Relaxed structures: amorphous SiO2/HfO2 with an oxide layer of 75% Yb and 25% Ca

Each slab has the added oxide between SiO2 below and HfO2 above. Learned potentials melted, quenched and relaxed it. DFT then relaxed only its middle, for up to 12 steps.

A slab (Ca2Hf24O107Si24Yb6), relaxed in r2SCAN:
163
Lattice="10.5 0 0 0 10.5 0 0 0 29" pbc="T T F"
O 1.267 0.123 5.304
O 0.49 7.967 5.409
O 6.557 0.323 5.499
O 2.345 2.781 5.476
O 9.202 10.196 5.545
O 3.813 0.568 5.616
O 9.549 5.747 5.797
Si 2.338 1.19 5.934
O 5.148 8.707 5.905
Si 0.176 9.542 5.877
O 1.743 5.409 5.962
O 7.135 4.186 6.122
O 4.388 4.452 6.189
Si 0.481 6.482 6.195
O 7.004 6.656 6.218
Si 5.132 10.328 6.162
Si 2.765 4.144 6.332
Si 7.849 10.387 6.43
Si 8.097 5.47 6.498
Si 6.256 7.944 6.837
Si 5.749 4.013 7.013
O 7.51 8.94 7.101
O 1.971 1.234 7.517
O 0.181 9.492 7.491
O 5.652 2.505 7.567
O 7.8 0.941 7.691
O 5.297 0.058 7.787
O 0.517 6.892 7.769
O 2.685 3.723 7.902
O 8.501 5.274 8.073
O 5.387 7.601 8.167
Si 6.307 1.23 8.339
O 5.978 4.854 8.403
Si 2.272 2.344 8.647
Si 0.326 8.301 8.559
Si 7.343 5.219 9.237
O 1.687 8.722 9.372
O 9.551 8.236 9.511
O 0.92 2.104 9.575
O 3.556 2.201 9.637
Si 6.071 7.874 9.661
O 7.032 9.216 9.714
O 6.048 1.309 9.944
O 7.134 6.675 9.87
O 9.204 0.244 10.256
Si 8.555 9.168 10.385
Si 4.445 1.221 10.532
O 7.702 4.245 10.494
O 3.705 10.297 10.455
Si 0.119 1.165 10.682
Si 2.287 9.469 10.685
O 4.997 7.895 10.848
O 1.188 0.05 11.198
Yb 7.803 1.678 11.615
O 3.563 5.775 11.687
O 9.922 2.101 11.766
O 2.589 8.317 11.759
O 8.337 8.637 11.846
Si 3.874 7.316 11.88
O 4.825 1.855 11.983
Si 7.664 4.76 12.156
O 6.283 5.562 12.419
O 8.84 5.716 12.666
O 7.651 3.299 12.85
Yb 4.45 4.539 13.101
O 8.113 0.581 13.274
Yb 7.884 7.4 13.456
O 4.346 7.53 13.486
Si 4.383 1.452 13.561
O 3.997 10.429 13.615
O 3.268 2.62 13.847
Ca 9.522 2.284 14.218
O 5.642 1.875 14.511
O 3.081 5.402 14.483
O 9.14 8.84 14.467
Si 8.033 10.058 14.536
O 6.599 9.288 14.561
Si 3.544 6.864 14.775
O 0.91 1.034 14.895
O 5.822 4.829 14.887
Yb 4.637 9.47 15.362
O 2.626 8.008 15.467
Ca 0.579 9.426 15.519
Hf 2.151 2.296 15.583
O 0.574 3.603 15.703
O 8.452 0.504 15.788
O 8.104 3.519 15.804
O 7.442 6.899 15.875
Hf 6.112 3.074 16
Si 6.136 5.97 15.992
O 4.779 6.947 15.954
O 3.424 0.657 16.154
O 4.096 3.369 16.625
Hf 9.609 3.958 16.949
O 6.335 5.063 17.34
O 6.717 1.859 17.524
O 9.489 5.925 17.53
O 9.612 9.139 17.533
O 9.71 2.022 17.619
O 7.119 9.277 17.636
O 1.663 5.563 17.75
Yb 2.833 7.44 17.726
O 4.24 9.085 17.738
O 1.629 9.313 17.715
Hf 8.402 0.428 17.823
O 1.994 2.197 17.793
Hf 8.338 7.595 17.791
Hf 3.034 0.275 18.067
Hf 3.106 4.157 18.222
O 4.113 5.989 18.622
O 10.008 3.961 19.075
O 4.577 0.7 19.232
Yb 5.778 9.307 19.211
Hf 0.474 2.138 19.269
Hf 5.88 5.386 19.313
Hf 0.331 5.801 19.268
Hf 0.365 9.178 19.306
O 9.798 0.39 19.439
Hf 5.971 2.142 19.37
O 4.646 3.659 19.386
O 6.896 7.22 19.371
O 9.649 7.499 19.478
O 7.18 0.463 19.733
O 1.758 7.458 19.697
O 1.815 0.389 19.772
O 1.886 3.841 19.819
O 7.138 3.849 19.797
O 0.677 2.133 21.406
O 5.923 2.139 21.411
O 0.669 5.637 21.41
O 5.921 5.633 21.396
O 0.67 9.127 21.412
O 5.924 9.128 21.404
O 3.201 2.131 21.605
O 8.45 2.135 21.599
O 3.195 5.632 21.598
O 8.448 5.635 21.608
O 3.198 9.131 21.599
O 8.449 9.136 21.612
Hf 2.086 0.381 21.891
Hf 7.337 0.385 21.895
Hf 2.085 3.882 21.889
Hf 7.334 3.885 21.89
Hf 2.08 7.382 21.893
Hf 7.336 7.384 21.89
Hf 4.67 2.132 22.994
Hf 9.921 2.135 22.988
Hf 4.671 5.632 22.981
Hf 9.919 5.634 22.997
Hf 4.67 9.129 22.987
Hf 9.921 9.133 22.998
O 0.714 0.384 23.361
O 3.523 0.38 23.418
O 5.963 0.381 23.362
O 8.774 0.391 23.423
O 0.714 3.885 23.361
O 3.523 3.883 23.415
O 5.964 3.889 23.362
O 8.772 3.882 23.418
O 0.713 7.384 23.371
O 3.522 7.382 23.414
O 5.962 7.379 23.357
O 8.771 7.385 23.424

A slab (Ca2Hf24O107Si24Yb6), relaxed in r2SCAN:
163
Lattice="10.5 0 0 0 10.5 0 0 0 29" pbc="T T F"
O 7.506 3.908 5.245
O 5.923 6.235 5.435
O 10.264 2.8 5.522
Si 8.931 3.667 6.031
Si 6.281 4.722 6.006
O 4.933 3.802 6.078
O 3.517 6.931 6.064
O 5.306 8.948 6.077
O 1.143 0.468 6.153
O 2.437 2.69 6.159
O 9.44 5.187 6.341
Si 5.055 7.336 6.3
O 4.754 1.205 6.37
Si 0.943 2.064 6.438
O 1.452 8.335 6.559
Si 3.985 2.627 6.707
O 1.377 5.684 6.884
Si 4.836 10.209 7.035
Si 2.263 7.018 7.067
Si 1.723 9.815 7.137
O 8.547 2.899 7.414
O 6.855 5.044 7.495
O 3.308 9.922 7.463
Si 10.419 5.594 7.562
O 5.298 7.05 7.888
O 0.447 2.175 8.007
O 3.798 2.827 8.312
O 10.167 6.987 8.339
O 5.816 10.239 8.341
Si 6.586 6.3 8.48
O 7.691 7.498 8.545
Si 9.658 3 8.592
O 2.628 7.058 8.647
O 1.031 9.946 8.559
O 10.247 4.505 8.745
Si 9.063 7.436 9.405
Si 3.582 2.381 9.838
Si 5.096 10.091 9.801
O 4.166 0.872 10.021
O 9.131 2.497 9.983
O 4.213 8.753 9.99
O 9.542 8.86 9.988
Si 0.513 9.524 9.993
O 1.988 2.23 10.133
O 6.461 5.88 10.11
Si 2.969 7.72 10.093
O 8.902 6.364 10.62
O 1.626 8.523 10.66
O 4.213 3.351 10.913
O 6.279 10.117 10.905
O 0.378 0.25 11.045
O 3.283 6.604 11.191
Si 1.311 1.578 11.421
Si 7.494 6.034 11.398
O 6.753 2.216 11.815
Yb 8.88 2.788 11.979
Si 6.47 0.664 12.108
O 2.468 0.754 12.274
O 0.449 2.523 12.332
O 7.642 4.683 12.347
O 7.428 7.266 12.505
Yb 5.216 3.584 12.656
O 7.891 0.204 12.811
Si 3.622 6.362 12.773
O 5.065 5.658 12.925
O 5.118 0.664 13.04
Ca 0.911 9.485 13.203
Si 3.568 0.987 13.445
O 2.521 5.379 13.447
O 3.503 7.882 13.442
O 9.971 7.788 13.563
Si 8.399 7.533 13.782
O 3.51 2.54 13.9
O 9.09 3.12 14.178
Si 8.378 10.364 14.32
O 3.099 10.332 14.472
O 9.935 0.185 14.558
Hf 7.758 4.381 14.626
O 6.159 3.204 14.703
O 7.903 8.833 14.677
Si 3.205 8.704 14.822
O 8.422 6.29 14.864
Hf 2.399 4.077 14.97
O 1.651 8.435 15.204
O 7.618 0.783 15.395
Yb 0.093 7.079 15.688
O 4.35 8.576 15.902
Yb 9.786 1.973 16.042
O 1.14 2.899 16.026
O 1.276 5.474 16.022
O 3.817 4.411 16.191
Hf 6.463 2.042 16.415
O 7.992 3.633 16.474
O 5.432 0.635 17.381
O 10.2 8.178 17.503
Ca 8.159 9.507 17.485
O 10.174 0.392 17.675
Hf 4.467 9.337 17.72
O 7.873 1.389 17.815
Yb 1.016 4.394 17.834
O 2.619 8.126 17.837
O 6.246 8.462 17.803
O 9.62 5.635 17.876
O 2.767 0.191 17.965
Yb 4.568 4.566 18.076
O 6.469 5.668 18.075
O 5.974 3.074 18.203
O 9.962 3.075 18.246
Hf 1.094 9.52 18.2
Hf 8.072 4.373 18.449
O 2.791 3.31 18.731
Hf 2.83 1.519 19.444
Hf 6.494 1.515 19.428
Hf 9.533 1.508 19.364
Hf 9.821 7.036 19.368
Hf 6.397 7.237 19.355
O 8.201 8.149 19.394
Hf 2.795 7.214 19.598
O 4.518 8.343 19.587
O 1.203 5.754 19.691
O 4.326 5.779 19.821
O 0.973 8.378 19.823
O 0.996 0.67 19.871
O 4.613 0.76 19.943
O 7.979 2.912 19.871
O 8.013 0.272 19.98
O 8.16 5.704 19.988
O 9.802 1.65 21.581
O 2.801 1.651 21.579
O 6.302 1.655 21.579
O 2.8 6.898 21.563
O 6.298 6.902 21.563
O 9.804 6.899 21.567
O 2.801 4.369 21.764
O 6.303 4.373 21.766
O 9.805 4.369 21.762
O 2.801 9.624 21.771
O 6.303 9.627 21.774
O 9.801 9.623 21.77
Hf 1.054 5.485 22.045
Hf 4.551 5.485 22.045
Hf 8.055 5.485 22.043
Hf 1.052 0.237 22.062
Hf 4.551 0.237 22.061
Hf 8.053 0.239 22.064
Hf 2.802 2.901 23.162
Hf 6.303 2.903 23.161
Hf 9.804 2.903 23.161
Hf 2.8 8.144 23.152
Hf 6.301 8.145 23.152
Hf 9.801 8.147 23.154
O 1.055 1.604 23.538
O 4.553 1.603 23.537
O 8.053 1.605 23.538
O 1.055 6.849 23.522
O 4.55 6.848 23.52
O 8.05 6.851 23.516
O 1.052 4.048 23.58
O 4.551 4.046 23.578
O 8.055 4.048 23.576
O 1.05 9.291 23.584
O 4.55 9.289 23.582
O 8.052 9.291 23.585

A slab (Ca2Hf24O107Si24Yb6), relaxed in r2SCAN:
163
Lattice="10.5 0 0 0 10.5 0 0 0 29" pbc="T T F"
O 0.204 5.249 5.173
O 2.096 7.242 5.306
O 9.776 2.42 5.428
O 10 7.893 5.529
O 7.37 8.236 5.511
O 7.091 1.838 5.574
O 4.869 7.239 5.642
O 8.949 10.359 5.637
Si 0.604 6.722 5.794
Si 10.411 3.842 6.01
Si 8.625 1.405 6.06
Si 8.78 8.806 6.11
O 4.255 3.054 6.178
Si 3.409 7.758 6.151
O 3.461 9.398 6.176
Si 6.324 7.329 6.364
Si 5.748 2.313 6.461
O 1.421 3.504 6.593
O 7.015 5.874 6.553
O 9.135 4.276 6.923
O 5.224 0.851 6.982
Si 2.862 2.906 7.1
Si 3.783 0.12 7.207
O 2.651 1.291 7.169
O 6.499 3.457 7.333
Si 7.624 4.631 7.377
O 0.657 6.54 7.411
O 3.221 7.095 7.629
O 8.755 1.414 7.703
O 6.136 8.044 7.828
O 8.639 8.682 7.759
Si 1.826 6.92 8.453
O 3.176 3.6 8.558
Si 7.291 8.768 8.718
O 3.758 9.966 8.668
O 7.843 4.937 8.941
O 7.026 10.352 8.965
Si 7.853 1.269 9.106
O 1.621 8.339 9.191
O 5.183 4.909 9.382
O 6.785 2.491 9.565
O 2.408 5.815 9.552
Si 3.557 4.645 9.682
Si 6.655 4.111 9.807
Si 2.783 9.31 9.826
O 7.473 8.044 10.095
O 8.974 1.455 10.256
Ca 5.893 6.815 10.628
O 1.948 10.435 10.605
O 3.706 8.375 10.85
O 3.622 4.099 11.194
O 6.798 4.662 11.299
Si 9.189 1.834 11.833
Si 1.469 0.608 12.009
O 2.192 2.069 11.999
O 10.356 0.758 12.197
O 9.916 3.336 12.19
Si 2.933 3.427 12.503
Si 3.913 8.237 12.503
O 7.775 2.102 12.558
O 5.038 6.989 12.701
O 4.856 9.507 12.868
Yb 8.052 4.396 12.979
O 1.76 4.454 12.974
O 2.022 10.29 13.252
O 2.678 7.816 13.393
Si 0.359 3.838 13.542
O 3.925 3.017 13.731
O 7.307 6.398 13.979
O 9.874 5.031 14.077
Yb 6.029 1.973 14.195
Si 5.733 6.768 14.21
O 6.845 0.021 14.437
Si 5.431 9.774 14.403
O 0.647 2.614 14.501
O 7.39 3.573 14.694
Hf 1.472 8.791 14.764
Yb 2.425 1.366 14.917
O 4.398 0.386 14.963
O 10.226 8.019 15.044
O 5.499 8.225 15.015
O 4.888 5.768 15.112
Yb 8.995 6.435 15.43
O 1.028 0.014 15.566
O 5.687 2.856 16.139
Yb 3.931 4.093 16.194
Ca 9.589 0.649 16.255
Si 7.179 3.576 16.406
O 2.54 8.508 16.414
O 7.722 5.146 16.613
O 2.693 2.374 16.728
O 8.223 2.353 16.791
O 2.554 5.56 16.812
Yb 4.193 7.111 16.933
O 4.93 5.125 17.865
O 5.997 7.609 17.9
O 8.506 0.033 18.215
O 0.622 0.34 18.187
O 5.973 0.249 18.267
O 6.758 3.641 18.279
O 0.532 7.25 18.289
O 8.37 7.377 18.25
Hf 1.826 8.908 18.367
O 0.941 3.726 18.466
Hf 6.953 5.805 18.471
Hf 7.33 1.757 18.604
Hf 2.009 1.875 18.568
Hf 1.972 5.688 18.712
O 3.085 7.455 18.772
Hf 7.162 9.024 18.781
O 3.056 10.399 18.958
O 3.779 2.244 19.391
O 8.785 5.277 19.507
O 8.888 2.066 19.798
Hf 4.885 3.966 19.793
Hf 9.739 7.187 19.819
Hf 9.922 0.168 19.86
Hf 4.753 0.395 19.879
Hf 10.055 3.772 19.916
O 3.211 4.862 19.948
O 8.711 8.983 20.175
O 0.774 9.053 20.202
O 0.854 1.925 20.325
O 6.094 2 20.291
O 6.193 5.44 20.291
O 0.629 5.591 20.345
O 5.959 9.247 20.323
O 4.856 0.282 21.962
O 10.108 0.283 21.961
O 4.856 3.782 21.964
O 10.107 3.781 21.959
O 4.857 7.281 21.96
O 10.106 7.287 21.96
O 2.136 0.286 22.155
O 7.385 0.279 22.161
O 2.135 3.785 22.157
O 7.383 3.779 22.157
O 2.134 7.287 22.153
O 7.384 7.283 22.159
Hf 1.021 2.035 22.444
Hf 6.27 2.029 22.447
Hf 1.021 5.537 22.441
Hf 6.271 5.531 22.446
Hf 1.018 9.036 22.442
Hf 6.27 9.032 22.447
Hf 3.604 0.283 23.547
Hf 8.858 0.281 23.549
Hf 3.607 3.784 23.548
Hf 8.858 3.78 23.544
Hf 3.604 7.285 23.544
Hf 8.857 7.284 23.547
O 4.901 2.032 23.921
O 10.152 2.035 23.917
O 4.903 5.536 23.92
O 10.153 5.536 23.914
O 4.895 9.032 23.914
O 10.148 9.036 23.916
O 2.459 2.036 23.973
O 7.711 2.032 23.974
O 2.461 5.537 23.968
O 7.713 5.531 23.969
O 2.454 9.036 23.971
O 7.706 9.032 23.98

A slab (Ca2Hf24O107Si24Yb6), relaxed in r2SCAN:
163
Lattice="10.5 0 0 0 10.5 0 0 0 29" pbc="T T F"
O 7.592 0.254 5.32
O 5.003 0.852 5.311
O 8.409 8.034 5.326
O 10.147 10.115 5.546
O 2.281 0.068 5.597
O 7.334 5.437 5.698
O 4.732 4.597 5.76
Si 8.635 9.6 5.848
O 6.743 2.852 5.866
Si 6.46 1.243 5.981
O 2.041 4.934 6.034
Si 3.574 0.929 6.109
O 3.147 2.494 6.064
O 9.927 5.965 6.131
Si 8.407 6.592 6.156
Si 6.264 4.363 6.316
Si 3.355 4.049 6.449
Si 0.918 10.482 6.495
Si 0.693 5.272 6.902
O 0.814 1.424 7.217
O 8.428 9.501 7.457
O 3.861 0.274 7.585
O 6.341 0.931 7.573
O 0.218 3.897 7.567
O 7.872 6.981 7.648
O 0.94 9.397 7.699
O 5.873 8.886 7.764
O 6.105 4.55 7.947
O 3.555 4.084 8.075
O 1.153 6.205 8.129
Si 7.405 8.448 8.153
Si 5.293 10.36 8.226
Si 0.314 2.493 8.308
O 9.287 2.164 8.701
Si 4.897 4.13 8.988
Si 0.598 9.393 9.331
O 5.303 2.72 9.609
Si 1.488 6.684 9.611
O 9.799 10.294 9.618
O 1.148 2.509 9.731
O 3.004 7.241 9.678
O 7.674 8.746 9.72
O 5.121 0.117 9.8
O 0.373 7.853 9.841
Si 8.941 1.139 9.903
O 5.582 7.518 10.091
O 7.397 1.122 10.172
O 4.653 5.16 10.194
Si 5.839 1.449 10.455
O 1.714 9.871 10.454
Si 4.27 6.724 10.552
O 1.415 5.599 10.817
Si 6.76 8.253 10.973
O 9.611 1.754 11.253
Si 0.626 2.29 11.268
O 7.627 7.121 11.775
O 5.516 1.649 11.978
O 6.123 9.252 12.031
O 0.503 3.654 12.145
O 4.188 6.757 12.146
Si 1.545 10.116 12.073
O 1.508 1.267 12.152
Si 1.537 4.942 12.302
O 0.169 9.485 12.712
O 2.925 4.266 12.768
Yb 6.01 5.937 12.796
Yb 4.779 0.025 13.026
Yb 9.5 7.481 13.078
O 2.737 9.629 13.069
O 0.85 5.904 13.397
O 5.456 4.026 13.552
O 8.397 5.805 13.796
O 8.687 1.732 13.937
Si 3.958 3.571 13.856
O 3.619 1.981 14.016
Ca 9.384 3.796 13.961
O 8.383 8.916 14.018
Hf 9.481 0.051 14.306
O 6.159 6.642 14.775
O 5.753 10.474 14.803
O 0.35 7.61 15.087
Yb 1.924 8.937 15.105
O 0.831 0.352 15.155
Ca 6.737 2.086 15.232
Si 7.514 5.785 15.199
Yb 1.893 2.22 15.364
O 0.65 3.943 15.377
O 3.445 4.038 15.382
O 7.598 4.241 15.58
O 2.919 7.036 15.57
Yb 6.803 8.848 15.559
Hf 1.246 5.891 15.654
O 8.462 0.077 16.049
O 8.154 6.953 16.15
O 5.15 8.546 17.116
O 5.426 2.403 17.162
O 2.328 8.862 17.335
O 2.447 2.381 17.415
Hf 4.026 3.79 17.42
O 5.097 5.556 17.384
Hf 3.76 7.231 17.449
O 2.466 5.381 17.508
O 0.069 6.213 17.568
O 7.554 8.937 17.72
O 8.176 2.234 17.806
Hf 8.828 0.091 17.963
Hf 8.792 7.179 17.953
O 8.084 5.178 18.076
O 0.189 0.662 18.298
Si 8.642 3.672 18.464
O 9.931 8.79 18.499
O 10.244 3.679 18.833
O 5.141 0.255 19.047
Hf 6.147 1.945 19.022
Hf 1.19 5.432 19.047
Hf 5.995 8.984 19.037
Hf 1.316 9.2 18.976
Hf 1.369 2.04 19.07
Hf 6.13 5.519 19.146
O 5.04 3.755 19.261
O 4.909 7.224 19.306
O 2.042 7.275 19.494
O 2.305 0.335 19.641
O 7.612 0.32 19.569
O 2.28 3.813 19.62
O 7.516 7.185 19.577
O 7.547 3.619 19.705
O 1.058 2.02 21.227
O 6.307 2.024 21.238
O 1.055 5.524 21.231
O 6.303 5.526 21.244
O 1.054 9.015 21.227
O 6.301 9.019 21.24
O 3.587 2.02 21.428
O 8.834 2.022 21.432
O 3.585 5.52 21.425
O 8.831 5.521 21.432
O 3.583 9.017 21.433
O 8.83 9.017 21.436
Hf 2.473 0.268 21.71
Hf 7.722 0.269 21.722
Hf 2.471 3.769 21.71
Hf 7.719 3.77 21.724
Hf 2.468 7.268 21.713
Hf 7.715 7.269 21.726
Hf 5.056 2.018 22.822
Hf 10.312 2.018 22.815
Hf 5.051 5.519 22.825
Hf 10.306 5.518 22.818
Hf 5.055 9.017 22.825
Hf 10.31 9.015 22.817
O 1.105 0.266 23.181
O 3.909 0.27 23.244
O 6.352 0.271 23.193
O 9.165 0.269 23.244
O 1.105 3.765 23.184
O 3.908 3.771 23.241
O 6.351 3.766 23.199
O 9.164 3.772 23.246
O 1.105 7.271 23.191
O 3.908 7.266 23.244
O 6.351 7.273 23.204
O 9.162 7.266 23.248

A slab (Ca2Hf24O107Si24Yb6), relaxed in r2SCAN:
163
Lattice="10.5 0 0 0 10.5 0 0 0 29" pbc="T T F"
O 1.678 7.81 5.175
O 2.26 10.498 5.407
O 1.025 2.388 5.617
O 9.948 6.637 5.64
O 1.518 5.007 5.672
O 4.038 8.484 5.827
O 7.526 5.428 5.946
Si 2.509 8.99 5.933
Si 1.042 6.544 5.956
Si 2.102 1.363 6.282
O 3.497 2.172 6.272
O 5.747 3.474 6.347
O 5.216 6.1 6.307
O 5.687 0.768 6.432
Si 0.705 3.779 6.392
O 9.637 4.157 6.365
Si 9.001 5.64 6.494
Si 6.244 4.941 6.793
Si 4.938 7.596 6.835
Si 4.978 2.168 6.887
O 6.199 8.6 7.107
O 2.074 9.091 7.485
O 1.365 6.654 7.555
Si 6.011 10.142 7.574
O 1.629 1.094 7.831
O 0.963 3.523 7.994
O 8.922 6.267 7.986
O 7.383 0.137 8.241
O 4.189 7.248 8.203
O 9.574 1.588 8.29
O 6.573 4.87 8.4
O 4.911 2.234 8.53
Si 1.471 7.997 8.48
Si 0.591 2.062 8.634
O 4.709 10.22 8.599
O 10.448 8.305 8.907
Si 8.236 1.189 9.109
Si 9.379 7.132 9.245
O 7.373 2.53 9.292
O 3.335 5.062 9.491
Si 4.735 1.002 9.642
Si 3.589 6.67 9.573
Si 6.78 3.958 9.728
O 2.29 7.622 9.823
O 8.089 7.754 9.96
O 0.629 2.134 10.249
O 3.234 1.074 10.294
O 10.076 6.195 10.401
O 8.869 0.704 10.577
O 8.008 4.561 10.563
O 5.465 4.029 10.726
O 5.823 0.892 10.783
Si 4.003 4.724 10.974
O 4.33 6.492 11.084
Si 10.35 1.064 11.242
O 1.003 10.338 11.232
Si 9.136 5.317 11.408
Si 2.643 0.219 11.508
Si 7.986 7.947 11.587
O 6.481 8.443 11.784
O 3.252 9.29 11.84
O 2.992 4.159 12.051
O 9.108 8.93 12.177
O 8.168 6.398 12.274
Ca 7.112 0.142 12.388
O 9.953 4.411 12.377
O 10.29 1.7 12.679
Yb 0.932 8.533 12.701
Hf 4.721 7.98 12.829
O 2.592 1.172 12.858
Yb 1.136 3.381 13.016
O 10.448 7.077 13.706
O 2.923 7.662 13.796
O 5.537 9.608 13.791
O 5.649 6.612 13.861
Yb 7.287 5.545 14.207
O 1.152 9.883 14.325
Si 2.14 0.686 14.386
O 6.637 3.683 14.848
O 0.568 4.782 14.8
O 1.647 2.128 14.979
Si 10.437 6.286 15.065
O 3.345 10.42 15.203
O 7.078 1.044 15.35
Hf 5.344 10.215 15.599
O 8.847 6.217 15.669
Yb 2.626 8.403 15.674
Si 6.294 2.439 15.773
O 4.779 1.786 15.92
O 0.899 7.053 16.172
O 4.847 8.35 16.342
Yb 1.349 3.768 16.433
O 6.47 2.71 17.41
O 10.445 2.639 17.541
O 6.477 5.565 17.506
O 6.059 0.045 17.643
Ca 8.436 1.319 17.589
O 2.475 5.148 17.648
O 2.846 2.631 17.718
O 10.377 0.001 17.787
O 10.152 5.198 17.773
Hf 8.35 6.378 17.799
O 2.99 0.095 17.921
O 2.946 7.702 17.872
Hf 5.053 7.005 17.971
Hf 4.597 1.552 18.069
Hf 1.148 6.684 18.249
Hf 1.322 1.348 18.315
O 9.71 7.745 18.319
O 6.966 7.904 18.279
Yb 6.55 4.059 19.215
O 8.377 2.845 19.337
Hf 2.993 4.133 19.337
Hf 6.406 9.538 19.338
O 4.689 2.954 19.449
Hf 9.998 3.909 19.371
Hf 3.019 9.211 19.391
Hf 10.109 9.379 19.372
O 4.806 8.261 19.523
O 4.606 5.562 19.567
O 1.284 8.192 19.64
O 1.273 2.869 19.71
O 8.326 5.491 19.66
O 8.265 10.331 19.677
O 4.75 0.284 19.82
O 1.28 0.151 19.91
O 1.271 5.457 19.877
O 3.004 4.31 21.47
O 6.506 4.31 21.471
O 10.007 4.312 21.473
O 3.006 9.56 21.459
O 6.503 9.563 21.459
O 10.006 9.566 21.457
O 3.005 1.587 21.653
O 6.505 1.587 21.657
O 10.005 1.591 21.655
O 3.006 6.834 21.664
O 6.507 6.835 21.663
O 10.006 6.837 21.653
Hf 1.255 0.472 21.941
Hf 4.754 0.47 21.939
Hf 8.255 0.473 21.94
Hf 1.255 5.72 21.954
Hf 4.756 5.72 21.955
Hf 8.256 5.719 21.955
Hf 3.006 3.052 23.049
Hf 3.006 8.309 23.046
Hf 6.507 8.309 23.045
Hf 10.006 8.307 23.04
Hf 6.505 3.052 23.051
Hf 10.006 3.053 23.053
O 1.257 4.346 23.426
O 4.754 4.346 23.424
O 8.254 4.346 23.427
O 1.254 9.598 23.412
O 4.753 9.6 23.413
O 8.252 9.599 23.409
O 1.255 1.903 23.472
O 4.754 1.904 23.47
O 8.255 1.904 23.473
O 1.251 7.158 23.475
O 4.756 7.159 23.478
O 8.259 7.16 23.475

A slab (Ca2Hf24O107Si24Yb6), relaxed in r2SCAN:
163
Lattice="10.5 0 0 0 10.5 0 0 0 29" pbc="T T F"
O 5.72 2.302 5.333
O 0.426 2.668 5.268
O 3.056 2.138 5.39
O 8.345 2.953 5.42
O 6.562 4.777 5.898
Si 6.883 3.196 6.028
Si 9.728 3.36 6.128
Si 4.426 1.811 6.181
Si 1.737 2.535 6.223
O 4.343 6.039 6.223
O 10.031 4.957 6.253
O 3.531 8.483 6.301
O 1.696 6.511 6.402
O 4.562 0.267 6.557
Si 3.181 6.99 6.803
Si 5.746 5.693 6.947
O 1.871 3.975 6.992
Si 0.891 5.282 7.093
O 1.403 1.349 7.3
O 6.633 6.939 7.435
Si 4.098 9.515 7.424
O 4.299 2.592 7.604
O 6.863 2.815 7.623
O 9.836 2.84 7.682
O 9.449 0.381 8.157
Si 0.095 1.511 8.255
O 5.412 4.876 8.309
O 5.341 8.984 8.313
Si 5.512 3.273 8.423
O 3.284 7.019 8.437
O 7.892 8.933 8.485
O 0.522 5.616 8.632
Si 6.588 8.017 8.639
O 10.255 8.187 8.569
O 2.936 9.624 8.575
Si 9.31 9.451 8.924
Si 0.243 6.955 9.538
Si 2.901 8.232 9.496
O 0.772 1.766 9.695
O 5.551 2.708 9.899
O 6.43 7.275 10.065
O 1.549 7.673 10.175
O 7.012 0.477 10.527
O 9.312 9.696 10.539
O 9.735 6.613 10.759
O 3.819 8.429 10.841
Si 6.509 1.978 10.956
Si 1.616 1.896 11.079
O 3.26 2.034 11.161
O 7.792 2.849 11.255
Si 8.025 10.101 11.421
Si 6.649 7.374 11.649
O 1.251 3.404 11.655
O 1.203 0.649 11.969
O 7.252 8.811 12.007
O 7.599 6.197 12.232
O 5.605 1.713 12.299
Si 9.285 6.242 12.3
Si 3.76 7.878 12.365
Si 4.101 2.334 12.543
O 5.275 7.141 12.546
O 9.717 4.661 12.569
O 2.692 6.672 12.589
O 8.482 0.407 12.775
Si 0.595 3.863 13.036
Yb 8.553 2.739 13.131
O 4.352 3.852 13.064
O 9.773 7.118 13.509
O 3.495 8.948 13.55
Yb 1.897 0.048 13.817
O 3.324 1.645 13.816
O 0.064 2.63 13.885
O 1.506 4.775 14.022
Yb 5.648 5.233 13.996
Si 2.354 6.166 14.106
O 7.4 4.047 14.234
Si 8.863 0.005 14.345
O 10.394 10.138 14.52
O 3.7 5.765 14.898
O 8.106 9.163 14.909
O 8.301 1.329 15.106
O 1.734 7.299 15.063
Ca 3.231 3.351 15.351
Ca 10.238 8.035 15.525
O 5.841 6.655 15.866
Yb 3.474 8.429 15.875
Yb 7.158 2.982 16
O 5.333 3.969 15.96
O 2.222 10.129 15.966
Hf 6.823 8.349 16.127
O 5.303 9.61 16.109
Hf 5.121 5.377 17.449
O 8.028 7.212 17.367
O 0.242 1.522 17.634
O 3.694 1.462 17.573
O 6.917 1.586 17.622
O 3.329 4.21 17.617
O 7.402 4.37 17.649
O 3.498 6.734 17.563
O 0.118 9.425 17.647
O 0.208 6.765 17.709
O 0.146 4.296 17.825
O 7.125 9.51 17.807
Hf 1.83 0.231 17.874
Yb 8.938 0.355 17.9
Hf 5.302 0.216 18.033
O 3.601 9.362 17.962
Hf 1.826 5.567 18.197
Hf 9.033 5.587 18.209
O 5.652 6.988 18.866
Hf 0.167 2.818 19.232
Hf 3.641 2.823 19.197
Hf 7.092 2.919 19.273
Hf 3.816 7.969 19.301
Hf 7.333 8.128 19.305
Hf 0.197 8.22 19.264
O 1.94 1.765 19.431
O 8.847 1.84 19.387
O 5.345 4.279 19.389
O 5.356 1.704 19.544
O 1.966 7.018 19.566
O 8.962 6.94 19.7
O 5.431 9.439 19.723
O 8.934 9.508 19.694
O 1.747 9.586 19.687
O 1.898 4.287 19.751
O 8.854 4.285 19.767
O 0.145 3.119 21.371
O 3.647 3.119 21.368
O 7.155 3.116 21.372
O 0.145 8.37 21.361
O 3.646 8.371 21.361
O 7.15 8.366 21.363
O 0.145 0.397 21.555
O 3.649 0.397 21.557
O 7.148 0.394 21.552
O 0.143 5.644 21.563
O 3.644 5.643 21.564
O 7.147 5.643 21.564
Hf 1.895 9.782 21.841
Hf 5.397 9.78 21.845
Hf 8.896 9.776 21.841
Hf 1.893 4.529 21.854
Hf 5.396 4.531 21.855
Hf 8.895 4.526 21.858
Hf 0.144 7.118 22.947
Hf 3.643 7.119 22.948
Hf 7.146 7.116 22.95
Hf 0.145 1.861 22.951
Hf 3.648 1.865 22.95
Hf 7.148 1.859 22.95
O 1.897 3.156 23.325
O 5.395 3.157 23.325
O 8.896 3.153 23.333
O 1.892 8.41 23.314
O 5.392 8.411 23.32
O 8.896 8.408 23.319
O 1.896 0.715 23.37
O 5.4 0.715 23.373
O 8.894 0.71 23.371
O 1.893 5.969 23.378
O 5.395 5.971 23.377
O 8.893 5.967 23.381
